Relaxed structures from a DFT study of C on In's site at the I1 stacking fault on (0001) in InN (P63mc)

They can include metastable forms and reference structures, such as a clean host or a free molecule. Learned potentials proposed many of the starting structures, and made any amorphous part.

A guest at one site (CIn107N108, charge +1), relaxed in r2SCAN:
216
Lattice="10.6427 -6.1446 0 0 12.2892 0 -1.7738 1.0241 25.7689" pbc="T T T"
N 5.324 -3.068 2.147
N 8.872 -3.074 2.149
N 0.003 0.001 2.143
N 7.094 0.002 2.141
N 8.868 3.071 2.147
N 0.004 6.145 2.149
N 3.55 6.144 2.143
N 7.095 6.144 2.147
N 1.775 9.22 2.147
N 3.55 0.001 2.156
N 1.777 3.072 2.155
N 5.323 3.072 2.156
In 7.096 -4.096 2.847
In 8.869 -1.022 2.843
In 8.87 5.121 2.845
In 0.002 8.195 2.847
In 3.55 8.194 2.845
In 1.774 -1.024 2.852
In 5.326 -1.023 2.854
In 0.001 2.047 2.851
In 3.55 2.049 2.857
In 7.099 2.046 2.854
In 1.777 5.123 2.851
In 5.323 5.123 2.852
N 7.095 -4.097 5.024
N 5.326 -1.025 5.028
N 8.867 -1.021 5.02
N 0.001 2.048 5.026
N 3.55 2.048 5.03
N 7.1 2.047 5.028
N 1.776 5.122 5.026
N 5.326 5.123 5.026
N 8.869 5.12 5.022
N 0.002 8.196 5.024
N 3.55 8.196 5.022
N 1.776 11.262 5.026
In 5.323 -3.073 5.727
In 8.868 -3.07 5.716
In 3.55 -0.003 5.72
In 7.097 0.001 5.731
In 1.775 3.073 5.721
In 5.326 3.074 5.72
In 8.872 3.074 5.727
In -0.001 6.147 5.715
In 3.551 6.148 5.719
In 7.1 6.146 5.728
In 1.776 9.215 5.728
In 0.001 12.287 5.719
N 5.323 -3.072 7.908
N 8.868 -3.069 7.892
N 3.549 -0.004 7.895
N 7.093 0.003 7.912
N 1.775 3.073 7.9
N 5.327 3.076 7.895
N 8.871 3.073 7.908
N -0.002 6.146 7.892
N 3.553 6.147 7.894
N 7.102 6.148 7.909
N 1.776 9.212 7.909
N 0.002 12.286 7.894
In 7.101 -4.091 8.602
In 1.776 -1.023 8.592
In 5.317 -1.023 8.603
In 8.872 -1.024 8.592
In -0.004 2.046 8.578
In 3.555 2.046 8.578
In 7.094 2.054 8.603
In 1.775 5.128 8.578
In 5.323 5.121 8.592
In 8.877 5.122 8.603
In 0 8.187 8.602
In 3.552 8.188 8.603
N 7.109 -4.084 10.787
N 1.776 -1.024 10.772
N 5.307 -1.019 10.787
N 8.871 -1.023 10.772
N -0.006 2.044 10.753
N 3.558 2.044 10.754
N 7.086 2.061 10.788
N 1.776 5.131 10.753
N 5.324 5.122 10.772
N 8.887 5.125 10.788
N -0.002 8.177 10.787
N 3.554 8.177 10.788
In 1.776 3.073 11.397
In 5.324 -3.072 11.473
In 8.889 -3.063 11.483
In 0.019 0.012 11.482
In 3.533 0.012 11.482
In 7.094 0.002 11.455
In 5.305 3.082 11.482
In 8.871 3.073 11.473
In 0.003 6.125 11.483
In 3.548 6.125 11.482
In 7.101 6.147 11.455
In 1.776 9.214 11.455
N 1.776 3.073 13.548
N 7.105 -0.004 13.638
N 7.089 6.141 13.638
N 1.776 9.226 13.638
N 5.323 -3.072 13.665
N 8.924 -3.057 13.687
N 0.041 0.039 13.687
N 3.51 0.038 13.686
N 5.271 3.088 13.687
N 8.871 3.073 13.665
N 0.015 6.092 13.687
N 3.536 6.092 13.687
In 7.12 -2.055 14.336
In 3.544 -2.024 14.336
In 5.333 1.019 14.32
In 8.888 1.008 14.336
In 7.074 4.09 14.336
In 1.776 7.18 14.32
In 5.306 7.153 14.336
In 8.861 7.164 14.32
In 0.007 10.265 14.336
In 1.776 1.131 14.411
In 0.094 4.044 14.411
In 3.457 4.044 14.411
N 7.185 -2.084 16.509
N 3.537 -1.953 16.509
N 5.349 1.009 16.481
N 8.947 0.967 16.509
N 7.009 4.06 16.509
N 5.247 7.111 16.509
N 1.775 7.199 16.482
N 8.845 7.154 16.481
N 0.014 10.336 16.509
N 1.776 1.581 16.669
N 0.484 3.818 16.669
N 3.067 3.818 16.669
In 5.323 -3.072 17.166
In 8.996 -3.115 17.184
In 7.127 -0.017 17.181
In 0.027 0.131 17.184
In 3.524 0.131 17.184
In 5.198 3.029 17.184
C 1.776 3.073 17.19
In 8.871 3.073 17.166
In 0.102 6.058 17.184
In 3.449 6.058 17.184
In 7.067 6.128 17.181
In 1.776 9.252 17.181
N 1.776 3.073 18.768
N 5.323 -3.072 19.327
N 8.887 -3.082 19.329
N 0.001 0.019 19.329
N 3.551 0.019 19.329
N 7.105 -0.004 19.338
N 5.308 3.063 19.329
N 8.871 3.073 19.327
N 0.018 6.137 19.329
N 3.533 6.137 19.329
N 7.089 6.141 19.338
N 1.776 9.227 19.338
In 1.776 1.088 19.898
In 0.057 4.065 19.899
In 3.494 4.065 19.898
In 7.108 -2.055 20.02
In 3.55 -2.035 20.019
In 5.336 1.017 20.036
In 8.882 1.019 20.02
In 7.086 4.09 20.02
In 1.776 7.184 20.036
In 5.311 7.164 20.02
In 8.858 7.162 20.036
In 0.001 10.254 20.02
N 1.776 1.063 22.083
N 0.035 4.078 22.083
N 3.516 4.078 22.083
N 7.103 -2.051 22.184
N 3.549 -2.041 22.183
N 5.327 1.023 22.191
N 8.877 1.021 22.184
N 7.091 4.094 22.183
N 1.776 7.173 22.191
N 5.317 7.166 22.184
N 8.867 7.167 22.191
N 0.002 10.249 22.184
In 5.323 -3.072 22.884
In 8.893 -3.065 22.854
In 0.019 0.016 22.854
In 3.532 0.016 22.854
In 7.101 -0.002 22.887
In 1.776 3.073 22.884
In 5.301 3.08 22.854
In 8.871 3.073 22.884
In 0.007 6.123 22.854
In 3.544 6.123 22.854
In 7.093 6.143 22.887
In 1.776 9.222 22.887
N 8.881 -3.067 25.028
N 0.012 0.007 25.027
N 3.54 0.007 25.027
N 1.776 3.073 25.044
N 5.313 3.078 25.027
N 0.003 6.134 25.028
N 3.549 6.134 25.027
N 5.323 -3.071 25.051
N 7.097 0.001 25.053
N 8.871 3.073 25.051
N 7.098 6.146 25.053
N 1.776 9.217 25.053
In 7.102 -2.051 25.744
In 3.549 -2.041 25.744
In -1.766 1.028 25.736
In 5.317 1.028 25.735
In 7.091 4.094 25.744
In -1.766 7.166 25.744
In 1.776 7.163 25.736
In 5.318 7.166 25.743
In 0.002 10.248 25.743
In 1.776 1.025 25.757
In 0.002 4.097 25.755
In 3.549 4.097 25.757

A guest at one site (CIn107N108, charge +1), relaxed in r2SCAN:
216
Lattice="10.6427 -6.1446 0 0 12.2892 0 -1.7738 1.0241 25.7689" pbc="T T T"
N 5.329 -3.074 2.15
N 8.879 -3.079 2.148
N 0.01 -0.002 2.14
N 7.101 -0.003 2.146
N 1.783 3.067 2.15
N 8.874 3.066 2.15
N 0.011 6.139 2.148
N 3.554 6.137 2.14
N 7.099 6.139 2.149
N 1.78 9.216 2.149
N 3.555 -0.002 2.152
N 5.327 3.066 2.152
In 8.875 -1.028 2.844
In 8.877 5.118 2.844
In 0.007 8.19 2.848
In 3.554 8.187 2.844
In 7.101 8.188 2.848
In 1.78 -1.026 2.852
In 5.329 -1.027 2.853
In 0.008 2.043 2.852
In 3.555 2.044 2.858
In 7.102 2.043 2.853
In 1.783 5.116 2.852
In 5.326 5.116 2.852
N 1.773 -1.023 5.022
N 5.318 -1.022 5.024
N 8.863 -1.021 5.017
N -0.001 2.048 5.022
N 3.546 2.049 5.027
N 7.092 2.051 5.024
N 1.773 5.121 5.022
N 5.32 5.121 5.022
N 8.867 5.123 5.016
N -0.003 8.198 5.022
N 3.544 8.193 5.016
N 7.089 8.193 5.022
In 8.865 -3.071 5.71
In 3.544 0.001 5.724
In 7.089 0.003 5.722
In 1.771 3.074 5.721
In 5.318 3.075 5.724
In 8.864 3.078 5.72
In -0.003 6.148 5.71
In 3.547 6.147 5.717
In 7.094 6.144 5.721
In 1.774 9.218 5.721
In 5.314 9.218 5.72
In -0.003 12.288 5.717
N 8.855 -3.067 7.883
N 3.533 0.008 7.898
N 7.075 0.012 7.899
N 1.763 3.078 7.894
N 5.307 3.08 7.898
N 8.851 3.086 7.897
N 3.541 6.15 7.889
N 7.085 6.146 7.897
N -0.011 6.154 7.883
N 1.767 9.225 7.897
N 5.3 9.225 7.897
N -0.008 12.292 7.889
In 1.762 -1.016 8.595
In 5.302 -1.017 8.597
In 8.855 -1.016 8.568
In -0.015 2.052 8.575
In 3.536 2.055 8.593
In 7.079 2.061 8.597
In 1.763 5.131 8.575
In 5.309 5.126 8.595
In 8.864 5.134 8.599
In -0.015 8.203 8.575
In 3.533 8.19 8.599
In 7.078 8.2 8.575
N 8.845 -1.01 10.737
N -0.024 2.058 10.748
N 1.754 5.137 10.748
N -0.027 8.212 10.745
N 7.064 8.207 10.745
N 1.757 -1.012 10.775
N 5.285 -1.012 10.78
N 3.524 2.062 10.772
N 7.066 2.073 10.78
N 5.303 5.129 10.775
N 8.871 5.154 10.783
N 3.52 8.174 10.783
In 8.842 -3.058 11.43
In 7.078 0.01 11.441
In 1.739 3.092 11.43
In -0.026 6.161 11.43
In 7.078 6.166 11.449
In 1.747 9.221 11.448
In 0.005 0.032 11.489
In 3.516 0.022 11.483
In 5.287 3.089 11.483
In 8.853 3.097 11.454
In 3.522 6.124 11.489
In 5.292 9.218 11.454
N 8.824 -3.064 13.594
N 7.084 0.006 13.62
N 1.693 3.119 13.597
N 8.851 3.121 13.638
N -0.03 6.179 13.594
N 7.068 6.165 13.631
N 1.742 9.23 13.631
N 5.27 9.208 13.638
N 3.497 0.048 13.691
N 0.042 0.071 13.708
N 5.254 3.092 13.691
N 3.507 6.073 13.708
In 8.845 -5.094 14.309
In 7.06 -2.052 14.309
In 3.509 -2.027 14.315
In 5.324 1.022 14.319
In 8.854 1.056 14.309
In 7.057 4.118 14.315
In 1.738 7.176 14.309
In 5.275 7.153 14.333
In -0.01 10.289 14.333
In 1.783 1.163 14.412
In 3.432 4.018 14.412
In -0.071 4.137 14.356
N 8.857 -5.111 16.479
N 7.009 -2.078 16.477
N 3.497 -2.007 16.488
N 5.364 0.999 16.482
N 8.852 1.113 16.477
N 7.034 4.119 16.488
N -0.138 4.176 16.45
N 5.221 7.079 16.511
N 1.759 7.173 16.479
N 0.027 10.372 16.511
N 1.971 1.537 16.737
N 3.201 3.669 16.737
In 8.854 -3.041 17.121
In -0.035 6.141 17.122
In 3.627 0.007 17.206
In 7.143 -0.028 17.153
In 0.029 0.156 17.208
In 5.354 2.999 17.206
In 8.871 3.147 17.166
In 3.426 6.041 17.208
In 7.073 6.162 17.179
In 1.748 9.227 17.179
In 5.257 9.178 17.166
C 2.353 2.738 17.391
N 2.055 2.91 18.749
N 8.892 -3.106 19.303
N 0.031 0.011 19.343
N 3.61 -0.038 19.349
N 7.14 -0.026 19.323
N 5.385 3.037 19.349
N 8.904 3.073 19.332
N 0.04 6.141 19.303
N 3.553 6.112 19.343
N 7.115 6.131 19.34
N 1.795 9.206 19.34
N 5.338 9.185 19.332
In 1.831 1.004 19.942
In 0.013 4.089 19.854
In 3.594 4.056 19.942
In 7.116 -2.072 20.015
In 5.381 0.99 20.049
In 8.899 1.017 20.015
In 7.138 4.09 20.045
In 5.338 7.143 20.03
In 1.789 7.163 20.035
In 8.881 7.158 20.035
In 0.03 10.239 20.03
In 3.574 10.206 20.045
N 0.063 4.059 22.044
N 1.807 1.036 22.107
N 3.554 4.062 22.107
N 7.124 -2.066 22.181
N 5.353 1.005 22.202
N 8.899 1.008 22.181
N 7.12 4.083 22.203
N 5.341 7.148 22.192
N 1.799 7.156 22.191
N 8.892 7.153 22.191
N 0.027 10.234 22.192
N 3.571 10.226 22.203
In 8.917 -3.079 22.845
In 0.029 6.106 22.845
In 0.037 -0.001 22.865
In 3.566 -0.007 22.873
In 7.129 -0.02 22.893
In 1.798 3.058 22.873
In 5.336 3.06 22.873
In 8.898 3.056 22.894
In 3.567 6.112 22.865
In 7.119 6.133 22.898
In 1.795 9.202 22.898
In 5.35 9.199 22.894
N 8.898 -3.075 25.017
N 0.026 -0.003 25.033
N 3.558 -0.005 25.039
N 1.789 3.063 25.032
N 5.331 3.066 25.039
N 0.017 6.121 25.018
N 3.563 6.124 25.033
N 5.34 -3.083 25.057
N 7.113 -0.011 25.056
N 8.887 3.061 25.057
N 7.114 6.137 25.06
N 1.79 9.205 25.06
In 7.12 -2.062 25.746
In -1.751 1.022 25.738
In 5.335 1.016 25.745
In 1.787 7.15 25.738
In -1.75 7.154 25.746
In 3.564 -2.054 25.75
In 1.791 1.018 25.756
In 0.018 4.086 25.754
In 3.561 4.085 25.756
In 7.109 4.085 25.75
In 5.332 7.155 25.75
In 0.017 10.238 25.75

A guest at one site (CIn107N108, charge +1), relaxed in r2SCAN:
216
Lattice="10.6427 -6.1446 0 0 12.2892 0 -1.7738 1.0241 25.7689" pbc="T T T"
In 0.008 0.004 0
In 7.087 0.004 0
In 3.547 0.055 0.024
In 1.821 3.044 0.024
In 5.273 3.044 0.024
In 3.547 6.135 0
N 5.324 -3.07 2.143
N 8.869 -3.077 2.143
N 8.868 3.068 2.143
N 0.004 6.146 2.143
N 7.09 6.146 2.143
N 1.77 9.219 2.143
N -0.001 0 2.158
N 3.547 -0.02 2.201
N 7.095 -0.001 2.158
N 1.756 3.082 2.202
N 5.338 3.082 2.201
N 3.547 6.145 2.158
In 7.095 -4.097 2.847
In 8.874 -1.028 2.846
In 3.547 2.048 2.844
In 8.863 5.117 2.846
In 0 8.192 2.847
In 3.547 8.199 2.846
In 5.323 -1.029 2.87
In -0.005 2.048 2.871
In 7.1 2.049 2.87
In 1.771 5.124 2.871
In 5.324 5.124 2.87
In 1.771 11.261 2.871
N 7.095 -4.097 5.016
N 5.327 -1.028 5.037
N 8.871 -1.026 5.016
N -0.006 2.045 5.038
N 3.548 2.048 5.026
N 7.101 2.045 5.037
N 1.773 5.127 5.037
N 5.321 5.127 5.037
N 8.866 5.119 5.016
N 0 8.192 5.016
N 3.547 8.195 5.016
N 1.768 11.262 5.037
In 8.865 -3.071 5.722
In 3.547 0.001 5.715
In 7.1 -0.003 5.724
In 1.775 3.071 5.715
In 5.32 3.071 5.715
In 8.872 3.073 5.721
In -0.004 6.147 5.722
In 7.098 6.146 5.721
In 3.547 6.15 5.725
In 1.773 9.213 5.721
In 5.322 9.213 5.721
In -0.005 12.286 5.725
N 8.866 -3.072 7.893
N 3.548 -0.002 7.89
N 7.097 -0.002 7.894
N 1.773 3.072 7.889
N 5.323 3.072 7.89
N 8.871 3.073 7.892
N -0.003 6.146 7.893
N 3.548 6.147 7.896
N 7.096 6.145 7.891
N 1.774 9.215 7.891
N 5.321 9.214 7.892
N -0.003 12.287 7.896
In 1.774 -1.025 8.58
In 5.322 -1.025 8.579
In 8.869 -1.024 8.586
In -0.001 2.048 8.578
In 3.548 2.048 8.576
In 7.096 2.047 8.579
In 1.773 5.12 8.578
In 5.322 5.12 8.58
In 8.866 5.119 8.586
In 0 8.194 8.585
In 3.547 8.195 8.586
In 7.094 8.191 8.585
N 1.774 -1.024 10.755
N 5.326 -1.026 10.754
N 8.87 -1.025 10.76
N -0.001 2.047 10.753
N 3.548 2.047 10.752
N 7.099 2.045 10.754
N 1.773 5.121 10.753
N 5.321 5.12 10.755
N 8.864 5.119 10.759
N 0.001 8.197 10.758
N 3.546 8.198 10.759
N 7.092 8.189 10.758
In 5.321 -3.072 11.449
In 8.866 -3.076 11.442
In 3.551 -0.002 11.438
In 7.097 -0.001 11.45
In 1.774 3.072 11.438
In 5.324 3.069 11.438
In 8.868 3.071 11.449
In 0.001 6.148 11.442
In 3.547 6.148 11.439
In -0.004 12.287 11.439
In 7.092 6.143 11.452
In 1.773 9.22 11.452
N 5.321 -3.072 13.633
N 8.861 -3.077 13.624
N 3.555 -0.005 13.622
N 7.097 -0.002 13.637
N 1.774 3.072 13.627
N 5.329 3.067 13.622
N 8.868 3.071 13.633
N 7.092 6.143 13.638
N 0 6.153 13.625
N 3.547 6.153 13.623
N 1.773 9.219 13.638
N -0.008 12.284 13.623
In 7.093 -2.051 14.325
In 3.55 -2.049 14.325
In 1.774 1.011 14.29
In 5.322 1.023 14.321
In 8.869 1.026 14.325
In -0.011 4.102 14.291
In 3.558 4.102 14.29
In 7.096 4.093 14.324
In 1.774 7.169 14.322
In 5.32 7.171 14.325
In 8.868 7.167 14.322
In -0.003 10.24 14.325
N 8.869 -5.121 16.506
N 7.094 -2.053 16.507
N 3.551 -2.047 16.507
N 1.773 1.005 16.466
N 5.321 1.024 16.505
N 8.872 1.026 16.507
N -0.016 4.105 16.466
N 3.563 4.105 16.466
N 7.095 4.091 16.507
N 1.773 7.168 16.506
N 5.317 7.171 16.507
N -0.005 10.242 16.507
In 1.774 3.072 17.057
In 5.321 -3.073 17.198
In 8.873 -3.071 17.177
In 0.004 0.002 17.177
In 3.543 0.002 17.177
In 7.099 -0.003 17.18
In 5.317 3.074 17.177
In 8.868 3.072 17.198
In 0 6.139 17.177
In 3.547 6.139 17.178
In 7.091 6.142 17.18
In 1.773 9.221 17.18
N 1.774 3.072 19.203
N 5.321 -3.073 19.385
N 8.896 -3.067 19.373
N 0.018 0.021 19.373
N 3.529 0.021 19.373
N 7.103 -0.005 19.357
N 5.293 3.077 19.373
N 8.869 3.072 19.385
N 0.009 6.117 19.373
N 3.538 6.117 19.373
N 7.087 6.139 19.357
N 1.773 9.226 19.357
In 5.331 1.018 20.029
In 1.773 1.095 19.982
In 0.062 4.06 19.982
In 3.485 4.06 19.982
In 1.773 7.18 20.028
In 8.858 7.162 20.028
In 7.112 -2.053 20.052
In 3.542 -2.032 20.052
In 8.881 1.011 20.052
In 7.077 4.092 20.052
In 5.309 7.155 20.052
In 0.005 10.257 20.052
N 7.193 -2.087 22.224
N 3.531 -1.945 22.224
N 5.346 1.009 22.191
N 8.95 0.958 22.224
N 1.773 1.653 22.22
N 0.544 3.781 22.219
N 3.002 3.781 22.22
N 6.997 4.058 22.224
N 5.239 7.103 22.224
N 1.773 7.197 22.191
N 8.844 7.154 22.191
N 0.015 10.344 22.224
C 1.774 3.072 22.31
In 5.321 -3.073 22.893
In 9.001 -3.125 22.913
In 7.127 -0.019 22.912
In 0.02 0.14 22.913
In 3.526 0.14 22.913
In 5.189 3.02 22.913
In 8.869 3.072 22.893
In 0.111 6.056 22.913
In 3.436 6.056 22.913
In 7.063 6.126 22.912
In 1.773 9.254 22.912
N 5.321 -3.072 25.047
N 8.896 -3.063 25.049
N 0.021 0.019 25.049
N 3.526 0.019 25.049
N 5.294 3.081 25.049
N 8.869 3.072 25.047
N 0.005 6.116 25.049
N 3.541 6.116 25.049
N 7.089 0.003 25.066
N 7.101 6.148 25.066
N 1.773 9.21 25.066
N 1.773 3.072 25.191
In 7.107 -2.054 25.747
In 3.546 -2.035 25.747
In 7.083 4.091 25.747
In -1.763 7.161 25.747
In 5.31 7.161 25.747
In 0.001 10.254 25.747

A guest at one site (CIn107N108, charge +1), relaxed in r2SCAN:
216
Lattice="10.6427 -6.1446 0 0 12.2892 0 -1.7738 1.0241 25.7689" pbc="T T T"
In 10.626 0.035 -0.001
In 3.547 6.207 0.004
In 7.111 6.179 -0.001
N 3.547 0.068 1.997
N 8.877 -3.051 2.146
N 5.322 -3.044 2.135
N -0.002 0.023 2.145
N 7.097 0.023 2.145
N 1.8 3.09 2.061
N 5.294 3.089 2.061
N 8.86 3.094 2.146
N 1.772 9.245 2.135
N -0.001 6.167 2.157
N 3.547 6.176 2.156
N 7.096 6.167 2.157
In 7.096 -4.069 2.848
In 1.792 -0.985 2.799
In 5.302 -0.985 2.799
In 0.018 2.075 2.82
In 3.547 2.07 2.828
In 7.076 2.075 2.819
In 1.776 5.134 2.827
In 5.318 5.134 2.827
In -0.002 8.221 2.848
In 3.547 8.226 2.847
In 8.867 -1.004 2.852
In 8.871 5.141 2.852
N 7.095 -4.081 5.011
N 1.786 -1.003 4.971
N 5.309 -1.003 4.971
N 8.866 -1.01 5.014
N 0.009 2.066 4.988
N 3.548 2.06 4.987
N 7.085 2.066 4.987
N 1.774 5.127 4.993
N 5.32 5.126 4.993
N 8.871 5.134 5.014
N 0 8.209 5.011
N 3.547 8.208 5.01
In 8.874 -3.062 5.705
In 5.321 -3.049 5.7
In 0.009 0.015 5.693
In 3.548 0.014 5.709
In 7.085 0.015 5.692
In 1.776 3.084 5.709
In 5.319 3.084 5.71
In 8.862 3.082 5.705
In 0.003 6.157 5.704
In 3.548 6.155 5.699
In 7.092 6.156 5.704
In 1.774 9.24 5.7
N 5.322 -3.066 7.869
N 8.871 -3.071 7.874
N 0.003 0.002 7.864
N 3.548 0.003 7.874
N 7.091 0.002 7.863
N 1.776 3.074 7.874
N 5.32 3.074 7.876
N 8.865 3.072 7.873
N 0.001 6.147 7.873
N 3.548 6.147 7.869
N 7.092 6.146 7.872
N 1.773 9.224 7.87
In 7.094 -4.095 8.571
In 1.773 -1.021 8.577
In 5.323 -1.022 8.578
In 8.867 -1.021 8.569
In 0.001 2.048 8.572
In 3.548 2.05 8.578
In 7.094 2.047 8.576
In 1.775 5.124 8.574
In 5.32 5.124 8.576
In 8.869 5.122 8.568
In 0 8.196 8.571
In 3.548 8.197 8.569
N 5.325 -1.035 10.748
N 8.868 -1.031 10.742
N 0.001 2.039 10.742
N 3.547 2.039 10.746
N 7.093 2.035 10.746
N 1.774 5.114 10.744
N 5.321 5.113 10.747
N 8.866 5.11 10.742
N -0.001 8.186 10.743
N 3.549 8.186 10.742
N 7.096 8.181 10.743
N 1.774 11.256 10.748
In 8.869 -3.081 11.439
In 3.551 -0.01 11.444
In 1.773 3.065 11.442
In 5.321 3.063 11.444
In 8.866 3.062 11.446
In -0.001 6.137 11.444
In 3.547 6.138 11.446
In 1.774 9.205 11.445
In 5.325 9.204 11.447
In -0.004 12.279 11.442
In 7.096 -0.011 11.454
In 7.095 6.134 11.45
N 8.87 -3.091 13.618
N 3.555 -0.022 13.623
N 7.097 -0.022 13.637
N 8.861 3.048 13.628
N 1.773 3.053 13.621
N 5.319 3.054 13.622
N 0.002 6.126 13.625
N 3.545 6.126 13.626
N 7.094 6.122 13.635
N 1.774 9.191 13.627
N 5.329 9.192 13.629
N -0.008 12.268 13.621
In 7.102 -2.074 14.334
In 1.773 0.998 14.305
In 5.323 1.01 14.33
In 8.874 1 14.334
In -0.001 4.076 14.319
In 3.547 4.076 14.32
In 7.088 4.072 14.334
In 1.773 7.144 14.337
In 5.317 7.144 14.334
In 8.866 7.155 14.328
In -0.005 10.217 14.315
In 3.552 10.216 14.316
N 7.113 -2.086 16.517
N 1.773 0.981 16.472
N 5.325 1.012 16.509
N 8.881 0.984 16.515
N 0.007 4.066 16.494
N 3.539 4.066 16.495
N 7.077 4.059 16.517
N 1.773 7.13 16.521
N 5.309 7.129 16.515
N 8.865 7.157 16.508
N -0.01 10.204 16.487
N 3.557 10.203 16.488
In 8.896 -3.091 17.225
In 3.548 -0.034 17.17
In 7.093 -0.03 17.186
In 1.773 3.022 17.162
In 8.86 3.039 17.188
In 5.294 3.054 17.225
In 0.005 6.096 17.215
In 3.542 6.097 17.215
In 7.097 6.115 17.186
In 1.773 9.193 17.173
In 5.329 9.183 17.188
In -0.001 12.255 17.17
N 3.561 -0.049 19.328
N 1.773 2.971 19.324
N 1.773 9.198 19.347
N -0.014 12.241 19.328
N 8.95 -3.076 19.436
N 7.092 -0.038 19.362
N 8.837 3.026 19.367
N 5.24 3.069 19.436
N 0.016 6.068 19.416
N 3.53 6.068 19.416
N 7.098 6.107 19.362
N 5.352 9.17 19.367
In 5.31 0.985 20.031
In 8.87 0.974 20.038
In 5.319 7.119 20.037
In 8.88 7.13 20.031
In 1.773 7.165 20.037
In -0.02 10.206 20.032
In 3.566 10.206 20.032
In 7.129 -2.085 20.054
In 1.773 0.938 20.084
In 0.124 4.028 20.135
In 3.422 4.028 20.134
In 7.061 4.059 20.054
N 7.221 -2.097 22.233
N 1.773 0.862 22.178
N 5.318 1.003 22.203
N 8.88 0.954 22.211
N 6.968 4.048 22.233
N 5.309 7.098 22.211
N 8.871 7.148 22.203
N 1.773 7.212 22.202
N -0.068 10.176 22.201
N 3.615 10.176 22.201
N 0.542 4.004 22.458
N 3.005 4.004 22.458
In 3.528 -0.034 22.845
In 0.019 12.255 22.845
In 9.017 -3.132 22.931
In 7.092 -0.034 22.901
In 5.172 3.013 22.93
In 8.804 3.031 22.888
In 7.098 6.111 22.901
In 0.047 6.204 22.929
In 3.5 6.203 22.929
In 5.386 9.175 22.888
In 1.773 9.265 22.876
C 1.773 3.735 23.112
N 1.773 3.393 24.47
N -0.018 0.031 25.026
N 3.565 0.03 25.026
N 1.773 9.263 25.046
N 8.893 -3.057 25.066
N 5.34 -3.048 25.054
N 7.096 0.018 25.063
N 5.296 3.088 25.066
N 8.85 3.097 25.054
N -0.001 6.212 25.072
N 3.548 6.211 25.071
N 7.093 6.163 25.063
In 1.773 1.032 25.577
In 3.557 -2.025 25.738
In 0.011 4.15 25.665
In 3.536 4.15 25.664
In -0.01 10.265 25.738
In 8.865 -5.11 25.758
In 7.108 -2.027 25.753
In 5.324 1.034 25.757
In 7.081 4.117 25.753
